Relaxed structures from a DFT study of an adlayer of atomic Co on Si-terminated CoSi2(111)

They can include metastable forms and reference structures, such as a clean host or a free molecule. Learned potentials proposed many of the starting structures, and made any amorphous part.

A slab (Co42Si72, net moment 3.1 μB), relaxed in rev-vdW-DF2 with the first 54 atoms held:
114
Lattice="11.3475 0 0 -5.6737 9.8272 0 0 0 27.5" pbc="T T F"
Si 0 2.184 6
Si 3.783 2.184 6
Si 7.565 2.184 6
Si -1.891 5.46 6
Si 1.891 5.46 6
Si 5.674 5.46 6
Si -3.782 8.735 6
Si 0 8.735 6
Si 3.783 8.735 6
Co 1.891 1.092 6.772
Co 5.674 1.092 6.772
Co 9.456 1.092 6.772
Co 0 4.368 6.772
Co 3.783 4.368 6.772
Co 7.565 4.368 6.772
Co -1.891 7.643 6.772
Co 1.891 7.643 6.772
Co 5.674 7.643 6.772
Si 0 0 7.544
Si 3.783 0 7.544
Si 7.565 0 7.544
Si -1.891 3.276 7.544
Si 1.891 3.276 7.544
Si 5.674 3.276 7.544
Si -3.783 6.552 7.544
Si 0 6.552 7.544
Si 3.783 6.552 7.544
Si 1.891 1.092 9.088
Si 5.674 1.092 9.088
Si 9.456 1.092 9.088
Si 0 4.368 9.088
Si 3.783 4.368 9.088
Si 7.565 4.368 9.088
Si -1.891 7.643 9.088
Si 1.891 7.643 9.088
Si 5.674 7.643 9.088
Co 0 0 9.861
Co 3.783 0 9.861
Co 7.565 0 9.861
Co -1.891 3.276 9.861
Co 1.891 3.276 9.861
Co 5.674 3.276 9.861
Co -3.783 6.552 9.861
Co 0 6.552 9.861
Co 3.783 6.552 9.861
Si 0 2.184 10.633
Si 3.783 2.184 10.633
Si 7.565 2.184 10.633
Si -1.891 5.46 10.633
Si 1.891 5.46 10.633
Si 5.674 5.46 10.633
Si -3.782 8.735 10.633
Si 0 8.735 10.633
Si 3.783 8.735 10.633
Si -1.868 3.259 12.168
Si 1.924 3.27 12.19
Si 5.685 3.272 12.192
Si -3.769 6.535 12.179
Si 0.024 6.537 12.184
Si 3.805 6.527 12.193
Si -5.654 9.821 12.168
Si -1.871 9.819 12.185
Si 1.918 9.819 12.171
Co 0.028 2.179 12.939
Co 7.579 2.18 12.938
Co -1.88 5.434 12.938
Co -3.78 8.725 12.938
Co 0.032 8.732 12.938
Co 3.805 8.719 12.938
Co 3.8 2.17 12.966
Co 1.907 5.45 12.966
Co 5.698 5.453 12.982
Si 5.684 1.082 13.748
Si 9.479 1.087 13.698
Si -1.862 7.642 13.708
Si 1.903 7.631 13.748
Si 1.912 1.091 13.756
Si 0.025 4.359 13.756
Si 3.799 4.359 13.753
Si 7.566 4.361 13.769
Si 5.685 7.621 13.769
Si 0.011 2.169 15.178
Si 7.632 2.172 15.163
Si -1.87 5.462 15.165
Si -3.753 8.721 15.166
Si 0.013 8.72 15.239
Si 3.824 8.769 15.162
Si 3.788 2.15 15.283
Si 1.884 5.446 15.285
Si 5.722 5.463 15.306
Co 9.502 1.098 16.013
Co -1.853 7.643 16.01
Co 1.885 1.06 16.099
Co 5.704 1.058 16.077
Co -0.014 4.343 16.101
Co 7.618 4.349 16.121
Co 3.806 4.357 16.074
Co 1.897 7.651 16.078
Co 5.703 7.661 16.12
Si 0.06 6.571 16.749
Si 3.849 0.01 16.751
Si 1.942 3.286 16.778
Si 5.648 3.274 16.793
Si 3.785 6.496 16.794
Si 7.529 6.508 16.881
Si 1.782 9.742 17.056
Si -1.886 3.331 17.314
Si -5.602 9.77 17.309
Co 7.559 2.134 17.38
Co 0.026 2.175 17.426
Co -1.845 5.556 17.393
Co -3.655 8.692 17.394
Co 3.757 8.722 17.377
Co 9.445 1.06 18.354

A slab (Co45Si72), relaxed in rev-vdW-DF2 with the first 54 atoms held:
117
Lattice="11.3475 0 0 -5.6737 9.8272 0 0 0 27.5" pbc="T T F"
Si 0 2.184 6
Si 3.783 2.184 6
Si 7.565 2.184 6
Si -1.891 5.46 6
Si 1.891 5.46 6
Si 5.674 5.46 6
Si -3.782 8.735 6
Si 0 8.735 6
Si 3.783 8.735 6
Co 1.891 1.092 6.772
Co 5.674 1.092 6.772
Co 9.456 1.092 6.772
Co 0 4.368 6.772
Co 3.783 4.368 6.772
Co 7.565 4.368 6.772
Co -1.891 7.643 6.772
Co 1.891 7.643 6.772
Co 5.674 7.643 6.772
Si 0 0 7.544
Si 3.783 0 7.544
Si 7.565 0 7.544
Si -1.891 3.276 7.544
Si 1.891 3.276 7.544
Si 5.674 3.276 7.544
Si -3.783 6.552 7.544
Si 0 6.552 7.544
Si 3.783 6.552 7.544
Si 1.891 1.092 9.088
Si 5.674 1.092 9.088
Si 9.456 1.092 9.088
Si 0 4.368 9.088
Si 3.783 4.368 9.088
Si 7.565 4.368 9.088
Si -1.891 7.643 9.088
Si 1.891 7.643 9.088
Si 5.674 7.643 9.088
Co 0 0 9.861
Co 3.783 0 9.861
Co 7.565 0 9.861
Co -1.891 3.276 9.861
Co 1.891 3.276 9.861
Co 5.674 3.276 9.861
Co -3.783 6.552 9.861
Co 0 6.552 9.861
Co 3.783 6.552 9.861
Si 0 2.184 10.633
Si 3.783 2.184 10.633
Si 7.565 2.184 10.633
Si -1.891 5.46 10.633
Si 1.891 5.46 10.633
Si 5.674 5.46 10.633
Si -3.782 8.735 10.633
Si 0 8.735 10.633
Si 3.783 8.735 10.633
Si -1.869 3.263 12.179
Si 1.913 3.263 12.179
Si 5.696 3.263 12.179
Si -3.761 6.539 12.179
Si 0.022 6.539 12.179
Si 3.804 6.539 12.179
Si -5.652 9.814 12.179
Si -1.869 9.814 12.179
Si 1.913 9.814 12.179
Co 0.02 2.172 12.949
Co 3.802 2.172 12.949
Co 7.585 2.172 12.949
Co -1.871 5.448 12.949
Co 1.911 5.448 12.949
Co 5.694 5.448 12.949
Co -3.762 8.724 12.949
Co 0.02 8.724 12.949
Co 3.803 8.723 12.949
Si 1.909 1.082 13.758
Si 5.691 1.082 13.758
Si 9.474 1.081 13.758
Si 0.018 4.357 13.758
Si 3.8 4.357 13.759
Si 7.583 4.358 13.758
Si -1.873 7.633 13.758
Si 1.909 7.633 13.758
Si 5.691 7.633 13.758
Si 0.019 2.173 15.197
Si 3.801 2.173 15.197
Si 7.584 2.173 15.197
Si -1.872 5.448 15.198
Si 1.91 5.448 15.197
Si 5.693 5.448 15.198
Si -3.764 8.724 15.197
Si 0.019 8.725 15.198
Si 3.802 8.725 15.198
Co 1.912 1.08 16.082
Co 5.694 1.079 16.082
Co 9.478 1.079 16.081
Co 0.021 4.354 16.082
Co 3.804 4.355 16.082
Co 7.586 4.356 16.082
Co -1.869 7.631 16.081
Co 1.912 7.632 16.082
Co 5.695 7.631 16.082
Si -1.869 3.263 16.955
Si 1.913 3.263 16.957
Si 5.696 3.263 16.957
Si -3.76 6.539 16.956
Si 0.022 6.539 16.953
Si 3.804 6.539 16.955
Si -5.652 9.814 16.954
Si -1.869 9.814 16.953
Si 1.913 9.814 16.955
Co 3.805 2.17 17.45
Co 7.588 2.17 17.448
Co -1.868 5.447 17.45
Co 1.913 5.446 17.448
Co 5.696 5.447 17.45
Co -3.76 8.722 17.449
Co 0.022 2.17 17.45
Co 0.022 8.722 17.451
Co 3.805 8.722 17.45

A slab (Co45Si72, net moment 1.9 μB), relaxed in rev-vdW-DF2 with the first 54 atoms held:
117
Lattice="11.3475 0 0 -5.6737 9.8272 0 0 0 27.5" pbc="T T F"
Si 0 2.184 6
Si 3.783 2.184 6
Si 7.565 2.184 6
Si -1.891 5.46 6
Si 1.891 5.46 6
Si 5.674 5.46 6
Si -3.782 8.735 6
Si 0 8.735 6
Si 3.783 8.735 6
Co 1.891 1.092 6.772
Co 5.674 1.092 6.772
Co 9.456 1.092 6.772
Co 0 4.368 6.772
Co 3.783 4.368 6.772
Co 7.565 4.368 6.772
Co -1.891 7.643 6.772
Co 1.891 7.643 6.772
Co 5.674 7.643 6.772
Si 0 0 7.544
Si 3.783 0 7.544
Si 7.565 0 7.544
Si -1.891 3.276 7.544
Si 1.891 3.276 7.544
Si 5.674 3.276 7.544
Si -3.783 6.552 7.544
Si 0 6.552 7.544
Si 3.783 6.552 7.544
Si 1.891 1.092 9.088
Si 5.674 1.092 9.088
Si 9.456 1.092 9.088
Si 0 4.368 9.088
Si 3.783 4.368 9.088
Si 7.565 4.368 9.088
Si -1.891 7.643 9.088
Si 1.891 7.643 9.088
Si 5.674 7.643 9.088
Co 0 0 9.861
Co 3.783 0 9.861
Co 7.565 0 9.861
Co -1.891 3.276 9.861
Co 1.891 3.276 9.861
Co 5.674 3.276 9.861
Co -3.783 6.552 9.861
Co 0 6.552 9.861
Co 3.783 6.552 9.861
Si 0 2.184 10.633
Si 3.783 2.184 10.633
Si 7.565 2.184 10.633
Si -1.891 5.46 10.633
Si 1.891 5.46 10.633
Si 5.674 5.46 10.633
Si -3.782 8.735 10.633
Si 0 8.735 10.633
Si 3.783 8.735 10.633
Si -1.873 3.262 12.185
Si 1.911 3.259 12.178
Si 5.697 3.255 12.184
Si -3.764 6.545 12.171
Si 0.016 6.541 12.178
Si 3.809 6.543 12.171
Si -5.651 9.811 12.171
Si -1.869 9.816 12.178
Si 1.905 9.821 12.184
Co 0.017 2.161 12.95
Co 5.698 5.442 12.943
Co 1.915 5.452 12.936
Co 3.798 8.733 12.942
Co 3.796 2.167 12.958
Co 7.587 2.175 12.972
Co -1.884 5.454 12.95
Co -3.758 8.729 12.953
Co 0.011 8.723 12.958
Si 0.017 4.359 13.731
Si 5.692 7.635 13.726
Si 1.904 1.075 13.774
Si 5.698 1.087 13.767
Si 9.464 1.085 13.773
Si 7.58 4.35 13.773
Si 3.798 4.36 13.752
Si -1.883 7.635 13.773
Si 1.908 7.633 13.751
Si 0.042 2.186 15.194
Si 3.773 2.185 15.202
Si -1.851 5.464 15.195
Si 1.915 5.452 15.186
Si 5.667 5.466 15.181
Si -3.771 8.722 15.198
Si 0.015 8.698 15.202
Si 3.801 8.695 15.181
Si 7.587 2.174 15.281
Co 0.036 4.366 16.029
Co 5.686 7.63 16.045
Co 1.894 1.072 16.118
Co 5.707 1.09 16.093
Co 9.482 1.075 16.11
Co 3.793 4.375 16.078
Co 7.583 4.363 16.11
Co -1.889 7.624 16.118
Co 1.923 7.615 16.078
Si 9.41 3.226 16.839
Si 7.586 0.045 16.857
Si 5.743 3.24 16.858
Si 1.927 3.252 16.94
Si 0.017 6.56 16.942
Si -1.87 9.816 17.036
Si 3.775 6.523 17.076
Si 0.008 0.045 17.188
Si -3.717 6.5 17.187
Co 3.848 2.188 17.435
Co -0.019 2.255 17.44
Co -1.818 5.372 17.441
Co 5.697 5.443 17.431
Co -3.8 8.701 17.442
Co 3.797 8.728 17.434
Co 0.057 8.753 17.435
Co 1.872 5.424 17.456
Co 5.664 7.619 18.41

A slab (Co45Si72, net moment 1.8 μB), relaxed in rev-vdW-DF2 with the first 54 atoms held:
117
Lattice="11.3475 0 0 -5.6737 9.8272 0 0 0 27.5" pbc="T T F"
Si 0 2.184 6
Si 3.783 2.184 6
Si 7.565 2.184 6
Si -1.891 5.46 6
Si 1.891 5.46 6
Si 5.674 5.46 6
Si -3.782 8.735 6
Si 0 8.735 6
Si 3.783 8.735 6
Co 1.891 1.092 6.772
Co 5.674 1.092 6.772
Co 9.456 1.092 6.772
Co 0 4.368 6.772
Co 3.783 4.368 6.772
Co 7.565 4.368 6.772
Co -1.891 7.643 6.772
Co 1.891 7.643 6.772
Co 5.674 7.643 6.772
Si 0 0 7.544
Si 3.783 0 7.544
Si 7.565 0 7.544
Si -1.891 3.276 7.544
Si 1.891 3.276 7.544
Si 5.674 3.276 7.544
Si -3.783 6.552 7.544
Si 0 6.552 7.544
Si 3.783 6.552 7.544
Si 1.891 1.092 9.088
Si 5.674 1.092 9.088
Si 9.456 1.092 9.088
Si 0 4.368 9.088
Si 3.783 4.368 9.088
Si 7.565 4.368 9.088
Si -1.891 7.643 9.088
Si 1.891 7.643 9.088
Si 5.674 7.643 9.088
Co 0 0 9.861
Co 3.783 0 9.861
Co 7.565 0 9.861
Co -1.891 3.276 9.861
Co 1.891 3.276 9.861
Co 5.674 3.276 9.861
Co -3.783 6.552 9.861
Co 0 6.552 9.861
Co 3.783 6.552 9.861
Si 0 2.184 10.633
Si 3.783 2.184 10.633
Si 7.565 2.184 10.633
Si -1.891 5.46 10.633
Si 1.891 5.46 10.633
Si 5.674 5.46 10.633
Si -3.782 8.735 10.633
Si 0 8.735 10.633
Si 3.783 8.735 10.633
Si -1.872 3.266 12.171
Si 1.921 3.269 12.177
Si 5.692 3.27 12.178
Si -3.767 6.537 12.179
Si 0.021 6.542 12.184
Si 3.807 6.534 12.177
Si -5.651 9.813 12.171
Si -1.868 9.814 12.184
Si 1.913 9.816 12.176
Co 0.026 2.178 12.934
Co 7.577 2.18 12.942
Co 3.803 8.715 12.943
Co 3.808 2.174 12.956
Co 5.694 5.45 12.969
Co -1.878 5.45 12.951
Co 1.914 5.454 12.956
Co -3.765 8.719 12.952
Co 0.022 8.727 12.959
Si 9.477 1.086 13.719
Si 1.904 1.084 13.752
Si 5.695 1.074 13.766
Si 0.015 4.355 13.753
Si 3.801 4.361 13.77
Si 7.58 4.358 13.773
Si -1.864 7.64 13.759
Si 1.901 7.643 13.767
Si 5.689 7.632 13.772
Si 0.023 2.176 15.181
Si 3.772 2.186 15.199
Si 7.606 2.187 15.179
Si -1.872 5.418 15.195
Si 1.904 5.417 15.2
Si 5.692 5.447 15.221
Si -3.792 8.743 15.196
Si 3.825 8.741 15.178
Si 0.021 8.726 15.262
Co 9.491 1.092 16.034
Co 1.889 1.082 16.077
Co 5.706 1.07 16.097
Co 0.009 4.336 16.078
Co 7.595 4.344 16.116
Co 3.795 4.353 16.106
Co -1.858 7.641 16.075
Co 1.907 7.646 16.096
Co 5.69 7.643 16.116
Si 0.028 6.609 16.848
Si -1.806 9.787 16.848
Si 1.832 9.769 16.925
Si 1.912 3.265 16.986
Si 5.689 3.252 17.026
Si -3.765 6.538 17.005
Si 3.79 6.543 17.036
Si -1.877 3.301 17.098
Si -5.625 9.79 17.085
Co 3.801 2.124 17.433
Co 7.605 2.113 17.428
Co -1.83 5.509 17.433
Co 1.87 5.471 17.435
Co -3.687 8.729 17.436
Co 3.763 8.771 17.424
Co -0.003 2.155 17.456
Co 5.687 5.442 17.454
Co 9.462 1.075 18.409

A slab (Co45Si72, net moment 4.5 μB), relaxed in rev-vdW-DF2 with the first 54 atoms held:
117
Lattice="11.3475 0 0 -5.6737 9.8272 0 0 0 27.5" pbc="T T F"
Si 0 2.184 6
Si 3.783 2.184 6
Si 7.565 2.184 6
Si -1.891 5.46 6
Si 1.891 5.46 6
Si 5.674 5.46 6
Si -3.782 8.735 6
Si 0 8.735 6
Si 3.783 8.735 6
Co 1.891 1.092 6.772
Co 5.674 1.092 6.772
Co 9.456 1.092 6.772
Co 0 4.368 6.772
Co 3.783 4.368 6.772
Co 7.565 4.368 6.772
Co -1.891 7.643 6.772
Co 1.891 7.643 6.772
Co 5.674 7.643 6.772
Si 0 0 7.544
Si 3.783 0 7.544
Si 7.565 0 7.544
Si -1.891 3.276 7.544
Si 1.891 3.276 7.544
Si 5.674 3.276 7.544
Si -3.783 6.552 7.544
Si 0 6.552 7.544
Si 3.783 6.552 7.544
Si 1.891 1.092 9.088
Si 5.674 1.092 9.088
Si 9.456 1.092 9.088
Si 0 4.368 9.088
Si 3.783 4.368 9.088
Si 7.565 4.368 9.088
Si -1.891 7.643 9.088
Si 1.891 7.643 9.088
Si 5.674 7.643 9.088
Co 0 0 9.861
Co 3.783 0 9.861
Co 7.565 0 9.861
Co -1.891 3.276 9.861
Co 1.891 3.276 9.861
Co 5.674 3.276 9.861
Co -3.783 6.552 9.861
Co 0 6.552 9.861
Co 3.783 6.552 9.861
Si 0 2.184 10.633
Si 3.783 2.184 10.633
Si 7.565 2.184 10.633
Si -1.891 5.46 10.633
Si 1.891 5.46 10.633
Si 5.674 5.46 10.633
Si -3.782 8.735 10.633
Si 0 8.735 10.633
Si 3.783 8.735 10.633
Si -1.868 3.253 12.171
Si 1.921 3.256 12.186
Si 5.682 3.273 12.193
Si -3.768 6.54 12.183
Si 0.02 6.54 12.17
Si 3.801 6.536 12.179
Si -5.655 9.82 12.172
Si -1.883 9.824 12.183
Si 1.914 9.821 12.166
Co 7.576 2.177 12.943
Co -1.872 5.433 12.94
Co 1.906 5.441 12.948
Co 0.015 8.741 12.93
Co 3.804 8.724 12.94
Co 0.025 2.172 12.957
Co 3.8 2.169 12.986
Co 5.687 5.463 12.973
Co -3.781 8.729 12.955
Si 9.471 1.081 13.726
Si -1.874 7.632 13.72
Si 1.904 7.642 13.716
Si 1.912 1.088 13.78
Si 5.685 1.087 13.776
Si 0.014 4.349 13.767
Si 3.804 4.355 13.765
Si 7.567 4.366 13.755
Si 5.674 7.636 13.776
Si -0.011 2.176 15.199
Si 7.609 2.164 15.182
Si -1.852 5.457 15.182
Si 1.865 5.481 15.179
Si -3.73 8.707 15.192
Si 0.009 8.702 15.173
Si 3.759 8.745 15.18
Si 3.812 2.144 15.301
Si 5.698 5.474 15.281
Co -1.845 7.612 16.024
Co 1.882 7.656 16.037
Co 5.736 1.046 16.124
Co 1.914 1.068 16.126
Co 9.462 1.076 16.051
Co 3.826 4.344 16.093
Co -0.001 4.361 16.119
Co 7.587 4.369 16.076
Co 5.664 7.674 16.129
Si 3.811 0.032 16.841
Si 5.669 3.281 16.75
Si 7.499 6.522 16.826
Si 1.969 3.24 16.882
Si 3.883 6.493 16.947
Si -1.852 3.308 17.149
Si 0.013 6.49 17.098
Si -5.611 9.768 17.316
Co 0.04 2.151 17.431
Co 7.571 2.24 17.432
Co -1.955 5.509 17.436
Co 1.973 5.455 17.404
Co -3.691 8.679 17.423
Co -0.022 8.684 17.449
Co 3.748 8.717 17.443
Si 7.509 0.036 17.469
Co 9.484 1.107 18.41
Co 1.913 7.581 18.399

A slab (Co48Si72, net moment 6.5 μB), relaxed in rev-vdW-DF2 with the first 54 atoms held:
120
Lattice="11.3475 0 0 -5.6737 9.8272 0 0 0 27.5" pbc="T T F"
Si 0 2.184 6
Si 3.783 2.184 6
Si 7.565 2.184 6
Si -1.891 5.46 6
Si 1.891 5.46 6
Si 5.674 5.46 6
Si -3.782 8.735 6
Si 0 8.735 6
Si 3.783 8.735 6
Co 1.891 1.092 6.772
Co 5.674 1.092 6.772
Co 9.456 1.092 6.772
Co 0 4.368 6.772
Co 3.783 4.368 6.772
Co 7.565 4.368 6.772
Co -1.891 7.643 6.772
Co 1.891 7.643 6.772
Co 5.674 7.643 6.772
Si 0 0 7.544
Si 3.783 0 7.544
Si 7.565 0 7.544
Si -1.891 3.276 7.544
Si 1.891 3.276 7.544
Si 5.674 3.276 7.544
Si -3.783 6.552 7.544
Si 0 6.552 7.544
Si 3.783 6.552 7.544
Si 1.891 1.092 9.088
Si 5.674 1.092 9.088
Si 9.456 1.092 9.088
Si 0 4.368 9.088
Si 3.783 4.368 9.088
Si 7.565 4.368 9.088
Si -1.891 7.643 9.088
Si 1.891 7.643 9.088
Si 5.674 7.643 9.088
Co 0 0 9.861
Co 3.783 0 9.861
Co 7.565 0 9.861
Co -1.891 3.276 9.861
Co 1.891 3.276 9.861
Co 5.674 3.276 9.861
Co -3.783 6.552 9.861
Co 0 6.552 9.861
Co 3.783 6.552 9.861
Si 0 2.184 10.633
Si 3.783 2.184 10.633
Si 7.565 2.184 10.633
Si -1.891 5.46 10.633
Si 1.891 5.46 10.633
Si 5.674 5.46 10.633
Si -3.782 8.735 10.633
Si 0 8.735 10.633
Si 3.783 8.735 10.633
Si -1.869 3.263 12.173
Si 1.916 3.261 12.177
Si 5.688 3.268 12.183
Si -3.768 6.543 12.183
Si 0.022 6.539 12.173
Si 3.807 6.537 12.177
Si -5.649 9.813 12.177
Si -1.877 9.819 12.183
Si 1.913 9.814 12.173
Co 0.023 2.171 12.947
Co 7.579 2.176 12.945
Co 1.914 5.447 12.947
Co -1.877 5.451 12.945
Co 0.014 8.727 12.945
Co 3.805 8.722 12.947
Co 3.801 2.174 12.968
Co 5.691 5.45 12.967
Co -3.765 8.725 12.967
Si 9.472 1.083 13.741
Si 0.017 4.358 13.741
Si 1.907 7.634 13.741
Si 1.903 1.085 13.775
Si 5.694 1.081 13.763
Si 3.794 4.361 13.775
Si 7.584 4.357 13.762
Si -1.872 7.632 13.762
Si 5.685 7.637 13.776
Si 0.017 2.173 15.19
Si 3.804 2.172 15.22
Si 7.587 2.173 15.194
Si -1.871 5.447 15.193
Si 1.909 5.452 15.19
Si 5.69 5.45 15.22
Si -3.763 8.724 15.22
Si 0.02 8.723 15.194
Si 3.798 8.725 15.191
Co 1.898 1.089 16.113
Co 5.723 1.065 16.085
Co 9.467 1.084 16.063
Co 7.606 4.345 16.083
Co 0.013 4.361 16.063
Co 3.787 4.364 16.114
Co -1.846 7.615 16.084
Co 1.903 7.638 16.064
Co 5.679 7.641 16.115
Si 5.684 3.27 16.91
Si -3.773 6.546 16.913
Si -1.879 9.82 16.908
Si 1.945 3.245 17.093
Si 3.833 6.523 17.086
Si -5.621 9.797 17.09
Si 7.56 0.004 17.203
Si -1.893 3.277 17.16
Si -0.004 6.552 17.186
Co -0.004 2.187 17.466
Co 3.839 2.151 17.474
Co 7.578 2.181 17.474
Co 5.727 5.429 17.475
Co -1.881 5.451 17.473
Co 1.885 5.461 17.467
Co -3.727 8.704 17.474
Co 0.011 8.727 17.474
Co 3.777 8.74 17.467
Co 9.499 1.074 18.441
Co 0.037 4.342 18.44
Co 1.932 7.618 18.441

A slab (Co48Si72, net moment 6.5 μB), relaxed in rev-vdW-DF2 with the first 54 atoms held:
120
Lattice="11.3475 0 0 -5.6737 9.8272 0 0 0 27.5" pbc="T T F"
Si 0 2.184 6
Si 3.783 2.184 6
Si 7.565 2.184 6
Si -1.891 5.46 6
Si 1.891 5.46 6
Si 5.674 5.46 6
Si -3.782 8.735 6
Si 0 8.735 6
Si 3.783 8.735 6
Co 1.891 1.092 6.772
Co 5.674 1.092 6.772
Co 9.456 1.092 6.772
Co 0 4.368 6.772
Co 3.783 4.368 6.772
Co 7.565 4.368 6.772
Co -1.891 7.643 6.772
Co 1.891 7.643 6.772
Co 5.674 7.643 6.772
Si 0 0 7.544
Si 3.783 0 7.544
Si 7.565 0 7.544
Si -1.891 3.276 7.544
Si 1.891 3.276 7.544
Si 5.674 3.276 7.544
Si -3.783 6.552 7.544
Si 0 6.552 7.544
Si 3.783 6.552 7.544
Si 1.891 1.092 9.088
Si 5.674 1.092 9.088
Si 9.456 1.092 9.088
Si 0 4.368 9.088
Si 3.783 4.368 9.088
Si 7.565 4.368 9.088
Si -1.891 7.643 9.088
Si 1.891 7.643 9.088
Si 5.674 7.643 9.088
Co 0 0 9.861
Co 3.783 0 9.861
Co 7.565 0 9.861
Co -1.891 3.276 9.861
Co 1.891 3.276 9.861
Co 5.674 3.276 9.861
Co -3.783 6.552 9.861
Co 0 6.552 9.861
Co 3.783 6.552 9.861
Si 0 2.184 10.633
Si 3.783 2.184 10.633
Si 7.565 2.184 10.633
Si -1.891 5.46 10.633
Si 1.891 5.46 10.633
Si 5.674 5.46 10.633
Si -3.782 8.735 10.633
Si 0 8.735 10.633
Si 3.783 8.735 10.633
Si -1.87 3.259 12.172
Si 1.911 3.265 12.178
Si 5.695 3.264 12.177
Si -3.766 6.542 12.172
Si 0.025 6.542 12.172
Si 3.803 6.546 12.181
Si -5.658 9.812 12.181
Si -1.871 9.814 12.177
Si 1.918 9.812 12.18
Co -1.872 5.448 12.934
Co 0.018 2.167 12.952
Co 3.801 2.174 12.957
Co 7.585 2.167 12.951
Co 1.914 5.453 12.952
Co 5.689 5.453 12.951
Co -3.768 8.726 12.951
Co 0.024 8.726 12.951
Co 3.801 8.724 12.979
Si 0.014 4.36 13.738
Si 7.584 4.36 13.738
Si -1.875 7.63 13.738
Si 1.905 1.081 13.765
Si 5.691 1.082 13.766
Si 9.473 1.088 13.779
Si 3.799 4.361 13.765
Si 1.903 7.631 13.778
Si 5.695 7.631 13.778
Si 0.014 2.18 15.2
Si 3.801 2.173 15.208
Si 7.587 2.179 15.199
Si -1.873 5.449 15.174
Si 1.902 5.449 15.2
Si 5.7 5.448 15.2
Si -3.76 8.717 15.2
Si 0.015 8.718 15.199
Si 3.802 8.723 15.229
Co 1.91 1.079 16.089
Co 5.692 1.081 16.088
Co 9.477 1.104 16.117
Co 0.006 4.365 16.061
Co 3.803 4.358 16.088
Co 7.598 4.364 16.061
Co -1.871 7.616 16.061
Co 1.891 7.62 16.118
Co 5.715 7.62 16.117
Si 3.803 0.01 16.998
Si 1.928 3.254 16.995
Si 5.675 3.253 17
Si 3.803 6.548 16.96
Si -5.66 9.811 16.959
Si 1.918 9.812 16.959
Si 9.478 3.229 17.221
Si 0.052 6.556 17.225
Si 7.557 6.557 17.215
Co 0.051 2.185 17.467
Co 3.801 2.173 17.476
Co 7.557 2.187 17.464
Co -1.87 5.447 17.463
Co 1.917 5.414 17.468
Co 5.693 5.415 17.468
Co -3.735 8.742 17.468
Co -0.007 8.741 17.465
Co 3.804 8.723 17.475
Co 0.021 4.355 18.447
Co 7.584 4.354 18.445
Co -1.871 7.634 18.444

A slab (Co48Si72, net moment 6.3 μB), relaxed in rev-vdW-DF2 with the first 54 atoms held:
120
Lattice="11.3475 0 0 -5.6737 9.8272 0 0 0 27.5" pbc="T T F"
Si 0 2.184 6
Si 3.783 2.184 6
Si 7.565 2.184 6
Si -1.891 5.46 6
Si 1.891 5.46 6
Si 5.674 5.46 6
Si -3.782 8.735 6
Si 0 8.735 6
Si 3.783 8.735 6
Co 1.891 1.092 6.772
Co 5.674 1.092 6.772
Co 9.456 1.092 6.772
Co 0 4.368 6.772
Co 3.783 4.368 6.772
Co 7.565 4.368 6.772
Co -1.891 7.643 6.772
Co 1.891 7.643 6.772
Co 5.674 7.643 6.772
Si 0 0 7.544
Si 3.783 0 7.544
Si 7.565 0 7.544
Si -1.891 3.276 7.544
Si 1.891 3.276 7.544
Si 5.674 3.276 7.544
Si -3.783 6.552 7.544
Si 0 6.552 7.544
Si 3.783 6.552 7.544
Si 1.891 1.092 9.088
Si 5.674 1.092 9.088
Si 9.456 1.092 9.088
Si 0 4.368 9.088
Si 3.783 4.368 9.088
Si 7.565 4.368 9.088
Si -1.891 7.643 9.088
Si 1.891 7.643 9.088
Si 5.674 7.643 9.088
Co 0 0 9.861
Co 3.783 0 9.861
Co 7.565 0 9.861
Co -1.891 3.276 9.861
Co 1.891 3.276 9.861
Co 5.674 3.276 9.861
Co -3.783 6.552 9.861
Co 0 6.552 9.861
Co 3.783 6.552 9.861
Si 0 2.184 10.633
Si 3.783 2.184 10.633
Si 7.565 2.184 10.633
Si -1.891 5.46 10.633
Si 1.891 5.46 10.633
Si 5.674 5.46 10.633
Si -3.782 8.735 10.633
Si 0 8.735 10.633
Si 3.783 8.735 10.633
Si -1.874 3.264 12.177
Si 1.917 3.26 12.176
Si 5.694 3.272 12.182
Si -3.76 6.533 12.183
Si 0.023 6.542 12.176
Si 3.801 6.535 12.175
Si -5.65 9.817 12.172
Si -1.877 9.819 12.176
Si 1.912 9.816 12.171
Co 0.018 2.179 12.948
Co 0.012 8.735 12.949
Co 3.806 8.721 12.941
Co 3.811 2.176 12.962
Co 7.576 2.172 12.95
Co -1.863 5.446 12.96
Co 1.907 5.441 12.955
Co 5.688 5.456 12.966
Co -3.768 8.715 12.952
Si 1.906 1.082 13.738
Si 9.471 1.081 13.738
Si 1.905 7.636 13.733
Si 5.693 1.083 13.783
Si 0.02 4.353 13.781
Si 3.796 4.36 13.776
Si 7.581 4.359 13.757
Si -1.874 7.635 13.762
Si 5.684 7.641 13.779
Si 0.014 2.163 15.192
Si 3.801 2.172 15.208
Si 7.588 2.173 15.198
Si -1.865 5.445 15.213
Si 1.911 5.452 15.199
Si 5.683 5.46 15.22
Si -3.767 8.728 15.199
Si 0.019 8.729 15.195
Si 3.794 8.729 15.184
Co 1.906 7.645 16.046
Co 1.905 1.075 16.059
Co 5.713 1.067 16.134
Co 9.47 1.074 16.061
Co 0.026 4.337 16.128
Co 3.796 4.36 16.113
Co 7.585 4.357 16.07
Co -1.867 7.637 16.082
Co 5.674 7.666 16.126
Si -3.778 6.551 16.906
Si -1.854 3.295 17.033
Si 5.687 3.266 16.95
Si -0.012 6.499 17.013
Si 1.91 3.29 17.108
Si 3.839 6.527 17.054
Si -1.842 9.815 17.051
Si 7.534 0.029 17.223
Si 5.697 9.767 17.236
Co 0.021 2.128 17.473
Co 3.78 2.163 17.463
Co 7.617 2.216 17.466
Co 5.728 5.433 17.479
Co -1.919 5.465 17.477
Co 1.916 5.501 17.455
Co -3.724 8.735 17.467
Co 0.029 8.662 17.466
Co 3.74 8.738 17.466
Co 1.916 1.088 18.439
Co 9.478 1.097 18.44
Co 1.915 7.623 18.43
